Relaxed surfaces of FeO2H (Cmc21)

Miller indices refer to the conventional cell with roughly a = 3.1 Å, b = 12.3 Å, c = 3.9 Å. A slab's termination, or an adsorbate's site, needn't be the most stable one. Unless it was free, the lattice is the bulk crystal's, which may come from another functional.

A (010) slab (8 Fe, 8 H and 16 O atoms), relaxed in r2SCAN+rVV10:
32
Lattice="4.8749 0 0 1.0395 4.821 0 0 0 26.07" pbc="T T F"
H 0.105 0.093 7.193
H 3.053 2.496 7.201
O 0.735 0.592 7.727
O 3.686 2.998 7.728
Fe 4.683 1.821 9.009
Fe 2.765 4.232 9.009
O 3.189 0.614 9.422
O 1.271 3.025 9.422
O 0.753 0.615 10.449
O 3.711 3.026 10.448
Fe 2.241 1.818 10.86
Fe 5.198 4.229 10.86
O 3.203 0.618 12.139
O 1.285 3.028 12.139
H 2.621 0.149 12.803
H 0.703 2.559 12.803
H 4.098 1.354 13.267
H 2.18 3.765 13.267
O 4.68 1.823 13.932
O 2.762 4.234 13.932
Fe 0.761 0.613 15.211
Fe 3.718 3.024 15.211
O 2.23 1.821 15.622
O 5.188 4.233 15.622
O 4.667 1.819 16.649
O 2.747 4.232 16.649
Fe 3.201 0.618 17.062
Fe 1.285 3.027 17.062
O 2.215 1.802 18.345
O 5.16 4.202 18.342
H 1.587 1.304 18.882
H 4.525 3.699 18.866
